Relaxed structures from a DFT study of interstitial N at the metastable form of the coincidence interface of Al-terminated θ-CuAl2(001) with Ta-terminated WC-type TaN(0001)

They can include metastable forms and reference structures, such as a clean host or a free molecule. Learned potentials proposed many of the starting structures, and made any amorphous part.

A slab (Al62Cu31N46Ta60), relaxed in r2SCAN with the first 48 atoms held:
199
Lattice="6.0007 6.0007 0 -12.0015 6.0007 0 0 0 35.87" pbc="T T F"
N 1.967 2.003 13.746
N -9.244 5.205 13.701
N -1.64 5.608 13.749
N 5.959 5.995 13.748
N -4.458 6.418 13.737
N -7.236 7.208 13.728
N -5.248 9.198 13.729
N -0.849 2.811 13.8
N -3.647 3.6 13.75
N 3.955 4.006 13.758
N -6.449 4.395 13.77
N 1.171 4.793 13.791
N 3.167 6.791 13.792
N 0.359 7.603 13.777
N -2.434 8.411 13.771
Ta -2.058 4.021 15.233
Ta -4.83 4.807 15.187
Ta -7.667 5.622 15.172
Ta -0.032 5.969 15.22
Ta -10.415 6.375 15.155
Ta -2.847 6.792 15.186
Ta 1.994 7.993 15.224
Ta -8.406 8.381 15.191
Ta -3.663 9.628 15.174
Ta -6.42 10.367 15.196
Ta -1.217 1.165 15.271
Ta 0.796 3.179 15.269
Ta 2.786 5.175 15.32
Ta -5.641 7.603 15.251
Ta -0.816 8.777 15.311
Cu -6.507 4.689 17.241
Cu -2.725 8.471 17.238
Cu -9.609 7.434 17.337
Cu -5.468 11.582 17.341
Cu -2.266 2.542 17.418
Cu -0.575 4.23 17.422
Al -4.4 3.554 17.631
Al -8.997 4.958 17.6
Al -4.42 6.395 17.588
Al -1.588 6.365 17.612
Al 1.157 6.792 17.597
Al -7.696 9.639 17.56
Al -7.13 7.01 17.697
Al -5.054 9.099 17.7
Al 0.059 1.906 17.804
Al 1.781 4.058 17.799
Al 3.898 6.176 17.794
Al -0.806 8.773 18.719
Ta -1.244 1.205 6.514
Ta 0.756 3.206 6.514
Ta -2.042 4.003 6.514
Ta -4.841 4.802 6.507
Ta 2.757 5.206 6.514
Ta -7.642 5.603 6.5
Ta -0.041 6.003 6.515
Ta -10.445 6.406 6.503
Ta -2.84 6.802 6.507
Ta -5.642 7.604 6.5
Ta 1.959 8.003 6.515
Ta -8.445 8.406 6.504
Ta -0.84 8.802 6.508
Ta -3.642 9.604 6.5
Ta -6.445 10.406 6.504
N 1.955 2.007 7.98
N -0.843 2.805 7.99
N -3.642 3.602 7.987
N 3.955 4.007 7.981
N -6.442 4.402 7.979
N 1.157 4.805 7.99
N -9.245 5.205 7.973
N -1.641 5.603 7.987
N 5.955 6.007 7.98
N -4.442 6.403 7.978
N 3.157 6.805 7.99
N -7.245 7.206 7.973
N 0.358 7.604 7.988
N -2.441 8.404 7.979
N -5.245 9.206 7.974
Ta -1.239 1.199 9.416
Ta 0.762 3.2 9.416
Ta -2.037 3.998 9.415
Ta -4.837 4.797 9.405
Ta 2.762 5.2 9.417
Ta -7.637 5.598 9.396
Ta -0.036 5.998 9.416
Ta -10.44 6.4 9.399
Ta -2.836 6.798 9.405
Ta -5.637 7.599 9.397
Ta 1.964 7.998 9.416
Ta -8.439 8.401 9.401
Ta -0.836 8.798 9.409
Ta -3.637 9.599 9.396
Ta -6.439 10.401 9.402
N -9.241 5.201 10.846
N 1.957 2.007 10.859
N -0.841 2.802 10.879
N -3.64 3.599 10.87
N 3.957 4.005 10.863
N -6.441 4.398 10.861
N 1.161 4.802 10.88
N -1.638 5.602 10.87
N 5.956 6.005 10.86
N -4.441 6.402 10.858
N 3.16 6.801 10.881
N -7.241 7.203 10.851
N 0.36 7.602 10.876
N -2.436 8.402 10.861
N -5.242 9.202 10.851
Ta -1.239 1.2 12.337
Ta 0.761 3.2 12.336
Ta -2.037 3.998 12.325
Ta -4.84 4.798 12.311
Ta 2.763 5.199 12.34
Ta -7.637 5.597 12.295
Ta -0.035 6 12.329
Ta -10.441 6.402 12.293
Ta -2.837 6.801 12.31
Ta -5.639 7.6 12.303
Ta 1.962 7.996 12.33
Ta -8.439 8.402 12.305
Ta -0.837 8.799 12.333
Ta -3.636 9.598 12.295
Ta -6.441 10.401 12.306
Cu -3.461 1.903 19.338
Cu -8.83 8.342 19.329
Cu -6.377 10.769 19.317
Cu -5.924 5.191 19.445
Cu 0.037 5.411 19.353
Cu -3.207 7.888 19.451
Al -1.896 3.841 19.82
Al -10.265 6.215 19.902
Al -1.15 1.042 20.358
Al 0.889 3.118 20.382
Al -8.302 4.264 20.604
Al -7.086 7.12 20.645
Al -5.143 9.052 20.629
Al 3.763 4.202 20.735
Al -3.872 5.836 20.741
Al 1.911 6.043 20.745
Al -5.178 3.087 20.764
Al -1.124 7.138 20.772
Cu -3.061 2.17 21.667
Cu -0.192 5.055 21.714
Cu -9.196 8.037 21.672
Cu -6.072 11.136 21.674
Cu -6.16 5.12 21.821
Cu -3.163 8.122 21.827
Al 0.807 1.141 22.874
Al -1.059 3.054 22.916
Al 1.857 4.138 22.942
Al 3.855 6.08 22.91
Al -7.101 9.041 22.93
Al -4.11 4.188 23.041
Al -8.222 6.059 22.986
Al -5.194 7.139 22.991
Al 0.773 7.174 22.988
Al -1.131 9.106 23.012
Al -4.1 10.16 23.003
Al -2.206 6.061 23.051
Cu -3.122 2.112 24.033
Cu -9.187 8.126 24.111
Cu -6.154 11.089 24.122
Cu -0.165 5.118 24.16
Cu -3.166 8.096 24.238
Cu -6.175 5.118 24.265
Al -1.056 1.158 25.244
Al -2.213 4.194 25.24
Al 3.775 4.179 25.17
Al -10.162 6.086 25.211
Al -5.174 3.076 25.312
Al 0.78 3.11 25.304
Al 1.833 6.096 25.315
Al -7.2 7.136 25.272
Al -1.079 7.168 25.343
Al -5.234 9.023 25.302
Al -8.259 4.165 25.388
Al -4.158 6.075 25.411
Cu -3.147 2.146 26.393
Cu -0.263 5.251 26.74
Cu -3.069 8.053 26.651
Cu -9.191 8.328 26.724
Cu -6.207 11.011 26.673
Cu -6.208 5.043 26.767
Al -8.595 6.076 27.443
Al 0.732 1.165 27.526
Al -6.784 8.541 27.485
Al -1.345 3.153 27.666
Al -2.664 5.539 27.716
Cu 4.339 6.755 27.702
Al -4.325 9.911 27.816
Al 3.639 4.518 27.922
Al -4.637 3.441 28.005
Al 1.186 3.792 27.984
Al 1.869 6.555 28.033
Al -4.989 6.796 28.012
Al -1.733 9.741 28.133
Al -0.756 7.258 28.342
N 0.88 7.865 28.838
Al -3.081 7.865 29.38

A slab (Al62Cu31N46Ta60), relaxed in r2SCAN with the first 48 atoms held:
199
Lattice="6.0007 6.0007 0 -12.0015 6.0007 0 0 0 35.87" pbc="T T F"
N 1.967 2.003 13.746
N -9.244 5.205 13.701
N -1.64 5.608 13.749
N 5.959 5.995 13.748
N -4.458 6.418 13.737
N -7.236 7.208 13.728
N -5.248 9.198 13.729
N -0.849 2.811 13.8
N -3.647 3.6 13.75
N 3.955 4.006 13.758
N -6.449 4.395 13.77
N 1.171 4.793 13.791
N 3.167 6.791 13.792
N 0.359 7.603 13.777
N -2.434 8.411 13.771
Ta -2.058 4.021 15.233
Ta -4.83 4.807 15.187
Ta -7.667 5.622 15.172
Ta -0.032 5.969 15.22
Ta -10.415 6.375 15.155
Ta -2.847 6.792 15.186
Ta 1.994 7.993 15.224
Ta -8.406 8.381 15.191
Ta -3.663 9.628 15.174
Ta -6.42 10.367 15.196
Ta -1.217 1.165 15.271
Ta 0.796 3.179 15.269
Ta 2.786 5.175 15.32
Ta -5.641 7.603 15.251
Ta -0.816 8.777 15.311
Cu -6.507 4.689 17.241
Cu -2.725 8.471 17.238
Cu -9.609 7.434 17.337
Cu -5.468 11.582 17.341
Cu -2.266 2.542 17.418
Cu -0.575 4.23 17.422
Al -4.4 3.554 17.631
Al -8.997 4.958 17.6
Al -4.42 6.395 17.588
Al -1.588 6.365 17.612
Al 1.157 6.792 17.597
Al -7.696 9.639 17.56
Al -7.13 7.01 17.697
Al -5.054 9.099 17.7
Al 0.059 1.906 17.804
Al 1.781 4.058 17.799
Al 3.898 6.176 17.794
Al -0.806 8.773 18.719
Ta -1.244 1.205 6.514
Ta 0.756 3.206 6.514
Ta -2.042 4.003 6.514
Ta -4.841 4.802 6.507
Ta 2.757 5.206 6.514
Ta -7.642 5.603 6.5
Ta -0.041 6.003 6.515
Ta -10.445 6.406 6.503
Ta -2.84 6.802 6.507
Ta -5.642 7.604 6.5
Ta 1.959 8.003 6.515
Ta -8.445 8.406 6.504
Ta -0.84 8.802 6.508
Ta -3.642 9.604 6.5
Ta -6.445 10.406 6.504
N 1.955 2.007 7.98
N -0.843 2.805 7.99
N -3.642 3.602 7.987
N 3.955 4.007 7.981
N -6.442 4.402 7.979
N 1.157 4.805 7.99
N -9.245 5.205 7.973
N -1.641 5.603 7.987
N 5.955 6.007 7.98
N -4.442 6.403 7.978
N 3.157 6.805 7.991
N -7.245 7.206 7.973
N 0.358 7.604 7.988
N -2.441 8.404 7.979
N -5.245 9.206 7.974
Ta -1.239 1.199 9.416
Ta 0.762 3.2 9.416
Ta -2.037 3.998 9.415
Ta -4.837 4.797 9.406
Ta 2.762 5.2 9.417
Ta -7.637 5.598 9.396
Ta -0.036 5.998 9.416
Ta -10.44 6.4 9.399
Ta -2.836 6.798 9.406
Ta -5.637 7.599 9.397
Ta 1.964 7.998 9.416
Ta -8.439 8.401 9.401
Ta -0.836 8.798 9.41
Ta -3.637 9.599 9.396
Ta -6.439 10.401 9.402
N -9.241 5.202 10.846
N 1.957 2.007 10.859
N -0.841 2.802 10.879
N -3.64 3.599 10.87
N 3.957 4.005 10.863
N -6.441 4.398 10.861
N 1.161 4.802 10.88
N -1.638 5.601 10.87
N 5.955 6.005 10.86
N -4.441 6.402 10.858
N 3.16 6.801 10.881
N -7.241 7.203 10.851
N 0.36 7.602 10.875
N -2.437 8.402 10.861
N -5.242 9.202 10.851
Ta -1.239 1.201 12.337
Ta 0.761 3.2 12.336
Ta -2.037 3.998 12.325
Ta -4.84 4.797 12.311
Ta 2.763 5.199 12.34
Ta -7.637 5.597 12.295
Ta -0.034 6 12.329
Ta -10.441 6.402 12.293
Ta -2.836 6.801 12.311
Ta -5.639 7.6 12.303
Ta 1.962 7.996 12.33
Ta -8.439 8.402 12.305
Ta -0.837 8.799 12.333
Ta -3.636 9.598 12.295
Ta -6.441 10.4 12.306
Cu -3.428 1.896 19.349
Cu -8.828 8.35 19.335
Cu -6.392 10.773 19.326
Cu -5.923 5.169 19.432
Cu 0.047 5.389 19.358
Cu -3.199 7.892 19.433
Al -1.915 3.865 19.856
Al -10.282 6.239 19.875
Al -1.151 1.058 20.38
Al 0.89 3.106 20.385
Al -8.315 4.27 20.572
Al -7.081 7.107 20.626
Al -5.145 9.039 20.625
Al -5.14 3.072 20.748
Al -3.855 5.825 20.685
Al 3.755 4.205 20.757
Al 1.908 6.05 20.756
Al -1.108 7.114 20.754
Cu -3.073 2.139 21.724
Cu -0.181 5.038 21.73
Cu -9.185 8.026 21.68
Cu -6.066 11.14 21.674
Cu -6.128 5.097 21.786
Cu -3.136 8.094 21.788
Al 0.809 1.147 22.899
Al -1.078 3.044 22.939
Al -5.156 7.113 22.927
Al -7.069 9.021 22.931
Al 1.87 4.11 22.959
Al -4.047 4.153 23.017
Al -8.196 6.027 22.96
Al -2.192 6.016 23.023
Al 3.858 6.09 22.954
Al 0.812 7.152 22.997
Al -1.112 9.076 22.955
Al -4.067 10.152 22.957
Cu -9.137 8.101 24.1
Cu -6.136 11.089 24.094
Cu -3.1 2.124 24.183
Cu -6.12 5.082 24.182
Cu -0.157 5.065 24.195
Cu -3.123 8.085 24.191
Al -5.189 3.007 25.238
Al -10.086 6.062 25.222
Al 1.893 6.063 25.213
Al -1.046 7.154 25.23
Al -5.179 9.021 25.203
Al -1.068 1.094 25.327
Al 0.82 3.005 25.317
Al 3.81 4.146 25.254
Al -7.14 7.09 25.25
Al -2.089 4.062 25.422
Al -8.214 4.171 25.35
Al -4.295 6.244 25.461
N -3.155 5.18 26.459
Cu -6 10.911 26.532
Cu -6.258 5.068 26.59
Cu -9.052 8.037 26.583
Cu -3.152 8.227 26.6
Cu -3.178 1.954 26.778
Cu 0.065 5.045 26.855
Al 0.345 7.596 27.489
Al -0.981 2.791 27.598
Al -4.169 4.081 27.622
Al -2.07 6.169 27.649
Al -5.912 7.858 27.59
Al -10.936 6.781 27.704
Al -8.189 6.041 27.818
Cu 4.587 6.378 27.764
Al 2.301 5.796 27.872
Al -7.756 9.827 27.934
Al -4.119 10.095 27.934
Al 1.546 3.368 28.024
Al -1.455 9.384 28.273
Al -5.777 5.585 29.079
Al -3.662 7.694 29.107

A slab (Al62Cu31N46Ta60), relaxed in r2SCAN with the first 48 atoms held:
199
Lattice="6.0007 6.0007 0 -12.0015 6.0007 0 0 0 35.87" pbc="T T F"
N 1.967 2.003 13.746
N -9.244 5.205 13.701
N -1.64 5.608 13.749
N 5.959 5.995 13.748
N -4.458 6.418 13.737
N -7.236 7.208 13.728
N -5.248 9.198 13.729
N -0.849 2.811 13.8
N -3.647 3.6 13.75
N 3.955 4.006 13.758
N -6.449 4.395 13.77
N 1.171 4.793 13.791
N 3.167 6.791 13.792
N 0.359 7.603 13.777
N -2.434 8.411 13.771
Ta -2.058 4.021 15.233
Ta -4.83 4.807 15.187
Ta -7.667 5.622 15.172
Ta -0.032 5.969 15.22
Ta -10.415 6.375 15.155
Ta -2.847 6.792 15.186
Ta 1.994 7.993 15.224
Ta -8.406 8.381 15.191
Ta -3.663 9.628 15.174
Ta -6.42 10.367 15.196
Ta -1.217 1.165 15.271
Ta 0.796 3.179 15.269
Ta 2.786 5.175 15.32
Ta -5.641 7.603 15.251
Ta -0.816 8.777 15.311
Cu -6.507 4.689 17.241
Cu -2.725 8.471 17.238
Cu -9.609 7.434 17.337
Cu -5.468 11.582 17.341
Cu -2.266 2.542 17.418
Cu -0.575 4.23 17.422
Al -4.4 3.554 17.631
Al -8.997 4.958 17.6
Al -4.42 6.395 17.588
Al -1.588 6.365 17.612
Al 1.157 6.792 17.597
Al -7.696 9.639 17.56
Al -7.13 7.01 17.697
Al -5.054 9.099 17.7
Al 0.059 1.906 17.804
Al 1.781 4.058 17.799
Al 3.898 6.176 17.794
Al -0.806 8.773 18.719
Ta -1.244 1.205 6.514
Ta 0.756 3.206 6.514
Ta -2.042 4.003 6.514
Ta -4.841 4.802 6.507
Ta 2.757 5.206 6.514
Ta -7.642 5.603 6.5
Ta -0.041 6.003 6.515
Ta -10.445 6.406 6.503
Ta -2.84 6.802 6.507
Ta -5.642 7.604 6.5
Ta 1.959 8.003 6.515
Ta -8.445 8.406 6.504
Ta -0.84 8.802 6.508
Ta -3.642 9.604 6.5
Ta -6.445 10.406 6.504
N 1.955 2.007 7.98
N -0.843 2.805 7.99
N -3.642 3.603 7.987
N 3.955 4.007 7.981
N -6.442 4.402 7.979
N 1.157 4.805 7.99
N -9.245 5.205 7.973
N -1.641 5.603 7.987
N 5.955 6.007 7.98
N -4.442 6.403 7.978
N 3.157 6.805 7.991
N -7.245 7.206 7.973
N 0.359 7.604 7.988
N -2.441 8.404 7.979
N -5.245 9.206 7.974
Ta -1.239 1.2 9.416
Ta 0.762 3.2 9.416
Ta -2.037 3.998 9.415
Ta -4.837 4.797 9.406
Ta 2.762 5.2 9.417
Ta -7.637 5.598 9.396
Ta -0.036 5.998 9.416
Ta -10.44 6.4 9.399
Ta -2.836 6.798 9.406
Ta -5.637 7.599 9.397
Ta 1.964 7.998 9.416
Ta -8.439 8.401 9.401
Ta -0.836 8.798 9.41
Ta -3.637 9.599 9.396
Ta -6.439 10.401 9.402
N -9.241 5.202 10.846
N 1.957 2.007 10.859
N -0.841 2.802 10.879
N -3.64 3.599 10.87
N 3.957 4.005 10.863
N -6.441 4.398 10.861
N 1.161 4.802 10.88
N -1.638 5.602 10.87
N 5.955 6.005 10.86
N -4.441 6.402 10.858
N 3.16 6.801 10.881
N -7.241 7.203 10.851
N 0.36 7.602 10.876
N -2.436 8.402 10.862
N -5.242 9.202 10.851
Ta -1.239 1.201 12.338
Ta 0.761 3.2 12.337
Ta -2.037 3.998 12.325
Ta -4.84 4.798 12.311
Ta 2.763 5.199 12.34
Ta -7.637 5.597 12.295
Ta -0.035 6 12.329
Ta -10.441 6.402 12.293
Ta -2.837 6.801 12.311
Ta -5.639 7.6 12.303
Ta 1.962 7.997 12.33
Ta -8.439 8.402 12.305
Ta -0.837 8.799 12.333
Ta -3.636 9.598 12.295
Ta -6.441 10.401 12.306
Cu -3.448 1.916 19.35
Cu 0.044 5.405 19.337
Cu -8.82 8.347 19.32
Cu -6.378 10.775 19.329
Cu -5.933 5.175 19.448
Cu -3.216 7.89 19.448
Al -1.899 3.852 19.847
Al -10.267 6.217 19.904
Al -1.151 1.048 20.396
Al 0.891 3.111 20.359
Al -8.313 4.247 20.607
Al -7.079 7.112 20.639
Al -5.151 9.034 20.646
Al 3.764 4.196 20.745
Al -3.89 5.835 20.725
Al 1.908 6.037 20.726
Al -1.13 7.118 20.746
Al -5.186 3.067 20.774
Cu -9.206 8.011 21.644
Cu -3.099 2.119 21.711
Cu -0.206 5.022 21.68
Cu -6.082 11.12 21.699
Cu -6.147 5.108 21.829
Cu -3.156 8.095 21.826
Al 0.802 1.123 22.876
Al -1.095 3.017 22.897
Al 1.867 4.106 22.9
Al -8.229 6.017 22.94
Al -7.084 9.056 22.941
Al -2.228 6 22.992
Al 3.837 6.044 22.957
Al -5.173 7.124 23.012
Al 0.799 7.146 22.977
Al -1.117 9.097 23.003
Al -4.098 10.136 23
Al -4.107 4.143 23.055
Cu -3.131 2.08 24.135
Cu -0.151 5.063 24.09
Cu -9.172 8.112 24.06
Cu -3.131 8.091 24.238
Cu -6.131 11.091 24.178
Cu -6.138 5.106 24.294
Al -7.184 7.19 25.131
Al -1.022 1.211 25.21
Al -10.107 6.069 25.201
Al -1.054 7.065 25.18
Al -5.203 3.034 25.303
Al 0.877 3.127 25.311
Al -2.218 4.14 25.264
Al 3.825 4.131 25.267
Al 1.906 6.025 25.281
Al -5.153 9.035 25.329
Al -8.184 4.187 25.395
Al -4.062 6.09 25.454
Cu -3.312 2.088 26.646
Cu -0.102 5.101 26.608
Cu -2.812 8.087 26.639
Cu -9.156 8.213 26.63
Cu -6.183 5.559 26.818
Cu -6.111 10.869 26.767
Al 0.788 1.048 27.536
Al -8.601 6.027 27.456
Cu 4.397 6.641 27.549
Al -6.692 8.231 27.474
Al -1.295 3.094 27.606
Al -4.263 4.157 27.628
Al -0.113 7.594 27.6
Al -2.17 5.798 27.711
Al -4.1 9.811 27.868
Al 1.251 3.572 28.062
Al -7.331 3.856 28.135
Al 3.917 4.28 28.174
Al 1.982 6.225 28.163
Al -4.546 6.919 28.168
N 2.346 4.65 29.018
Al -2.476 7.926 29.369

A slab (Al62Cu31N46Ta60), relaxed in r2SCAN with the first 48 atoms held:
199
Lattice="6.0007 6.0007 0 -12.0015 6.0007 0 0 0 35.87" pbc="T T F"
N 1.967 2.003 13.746
N -9.244 5.205 13.701
N -1.64 5.608 13.749
N 5.959 5.995 13.748
N -4.458 6.418 13.737
N -7.236 7.208 13.728
N -5.248 9.198 13.729
N -0.849 2.811 13.8
N -3.647 3.6 13.75
N 3.955 4.006 13.758
N -6.449 4.395 13.77
N 1.171 4.793 13.791
N 3.167 6.791 13.792
N 0.359 7.603 13.777
N -2.434 8.411 13.771
Ta -2.058 4.021 15.233
Ta -4.83 4.807 15.187
Ta -7.667 5.622 15.172
Ta -0.032 5.969 15.22
Ta -10.415 6.375 15.155
Ta -2.847 6.792 15.186
Ta 1.994 7.993 15.224
Ta -8.406 8.381 15.191
Ta -3.663 9.628 15.174
Ta -6.42 10.367 15.196
Ta -1.217 1.165 15.271
Ta 0.796 3.179 15.269
Ta 2.786 5.175 15.32
Ta -5.641 7.603 15.251
Ta -0.816 8.777 15.311
Cu -6.507 4.689 17.241
Cu -2.725 8.471 17.238
Cu -9.609 7.434 17.337
Cu -5.468 11.582 17.341
Cu -2.266 2.542 17.418
Cu -0.575 4.23 17.422
Al -4.4 3.554 17.631
Al -8.997 4.958 17.6
Al -4.42 6.395 17.588
Al -1.588 6.365 17.612
Al 1.157 6.792 17.597
Al -7.696 9.639 17.56
Al -7.13 7.01 17.697
Al -5.054 9.099 17.7
Al 0.059 1.906 17.804
Al 1.781 4.058 17.799
Al 3.898 6.176 17.794
Al -0.806 8.773 18.719
Ta -1.244 1.205 6.514
Ta 0.756 3.206 6.514
Ta -2.042 4.003 6.514
Ta -4.841 4.802 6.507
Ta 2.757 5.206 6.514
Ta -7.642 5.603 6.5
Ta -0.041 6.003 6.515
Ta -10.445 6.406 6.503
Ta -2.84 6.802 6.507
Ta -5.642 7.604 6.5
Ta 1.959 8.003 6.515
Ta -8.445 8.406 6.504
Ta -0.84 8.802 6.508
Ta -3.642 9.604 6.5
Ta -6.445 10.406 6.504
N 1.955 2.007 7.98
N -0.843 2.805 7.99
N -3.642 3.603 7.987
N 3.955 4.007 7.981
N -6.442 4.402 7.979
N 1.157 4.805 7.99
N -9.245 5.205 7.973
N -1.641 5.603 7.987
N 5.955 6.007 7.98
N -4.442 6.403 7.978
N 3.157 6.805 7.99
N -7.245 7.206 7.973
N 0.359 7.604 7.988
N -2.441 8.404 7.979
N -5.245 9.206 7.974
Ta -1.239 1.199 9.416
Ta 0.762 3.2 9.416
Ta -2.037 3.998 9.415
Ta -4.837 4.797 9.405
Ta 2.762 5.2 9.417
Ta -7.637 5.598 9.396
Ta -0.036 5.998 9.416
Ta -10.44 6.4 9.399
Ta -2.836 6.798 9.405
Ta -5.637 7.599 9.397
Ta 1.964 7.998 9.416
Ta -8.439 8.401 9.401
Ta -0.836 8.798 9.409
Ta -3.637 9.599 9.396
Ta -6.439 10.401 9.402
N -9.241 5.202 10.846
N 1.957 2.007 10.859
N -0.841 2.802 10.879
N -3.64 3.599 10.87
N 3.957 4.005 10.863
N -6.441 4.398 10.861
N 1.161 4.802 10.88
N -1.638 5.602 10.87
N 5.955 6.005 10.86
N -4.441 6.402 10.858
N 3.16 6.801 10.881
N -7.241 7.203 10.851
N 0.36 7.602 10.875
N -2.436 8.402 10.861
N -5.242 9.202 10.851
Ta -1.239 1.201 12.338
Ta 0.761 3.2 12.336
Ta -2.037 3.999 12.325
Ta -4.84 4.797 12.311
Ta 2.763 5.2 12.34
Ta -7.637 5.597 12.295
Ta -0.035 6 12.329
Ta -10.441 6.402 12.293
Ta -2.836 6.801 12.31
Ta -5.639 7.6 12.303
Ta 1.962 7.997 12.33
Ta -8.439 8.402 12.305
Ta -0.837 8.799 12.333
Ta -3.636 9.598 12.295
Ta -6.441 10.401 12.306
Cu -3.446 1.904 19.332
Cu -8.816 8.333 19.331
Cu -6.385 10.776 19.311
Cu -5.942 5.184 19.45
Cu 0.028 5.403 19.357
Cu -3.207 7.889 19.45
Al -1.92 3.865 19.849
Al -10.261 6.223 19.889
Al -1.141 1.061 20.352
Al 0.892 3.112 20.383
Al -8.297 4.278 20.614
Al -5.151 9.041 20.627
Al -5.158 3.096 20.749
Al 3.772 4.193 20.735
Al -3.895 5.851 20.735
Al 1.923 6.035 20.72
Al -7.061 7.114 20.66
Al -1.121 7.142 20.767
Cu -3.066 2.152 21.669
Cu -0.174 5.063 21.721
Cu -9.177 8.03 21.671
Cu -6.05 11.157 21.652
Cu -6.146 5.098 21.843
Cu -3.157 8.112 21.827
Al 0.819 1.172 22.888
Al -1.072 3.058 22.897
Al 1.885 4.119 22.929
Al 3.869 6.084 22.905
Al 0.787 7.156 22.949
Al -7.046 9.027 22.904
Al -4.058 10.193 22.946
Al -4.071 4.189 23.025
Al -8.175 6.042 23.008
Al -2.198 6.055 23.035
Al -5.176 7.084 23.023
Al -1.152 9.095 23.027
Cu -3.111 2.093 24.062
Cu -9.144 8.106 24.095
Cu -6.116 11.145 24.067
Cu -0.141 5.114 24.151
Cu -3.174 8.1 24.246
Cu -6.166 5.074 24.348
Al -5.202 2.928 25.136
Al 3.856 4.123 25.168
Al 1.948 6.06 25.211
Al -5.227 9.119 25.17
Al -1.059 1.18 25.267
Al 0.824 3.06 25.269
Al -2.151 4.126 25.264
Al -10.033 6.059 25.258
Al -7.125 7.179 25.268
Al -4.101 5.981 25.391
Al -1.254 7.056 25.41
Al -2.228 10.059 25.497
Cu -3.178 2.112 26.521
Cu 0.007 5.24 26.645
Cu -6.17 11.094 26.554
Cu -3.475 8.029 26.671
Cu -9.051 8.193 26.676
Cu -6.151 4.493 26.939
Al 0.246 7.918 27.504
Al -6.357 8.615 27.534
Al 0.831 1.131 27.55
Al -3.795 4.194 27.578
Al -8.094 6.034 27.58
Cu -1.56 0.796 27.745
Al -4.166 10.367 27.683
Al -1.271 3.325 27.892
Al 1.378 3.667 27.9
Al 3.886 4.399 27.926
Al 2.068 6.235 27.992
Al -5.189 6.414 28.046
Al -2.155 6.427 28.125
Al -1.856 9.268 28.294
N -2.337 4.673 28.593
Al -4.001 8.261 29.368
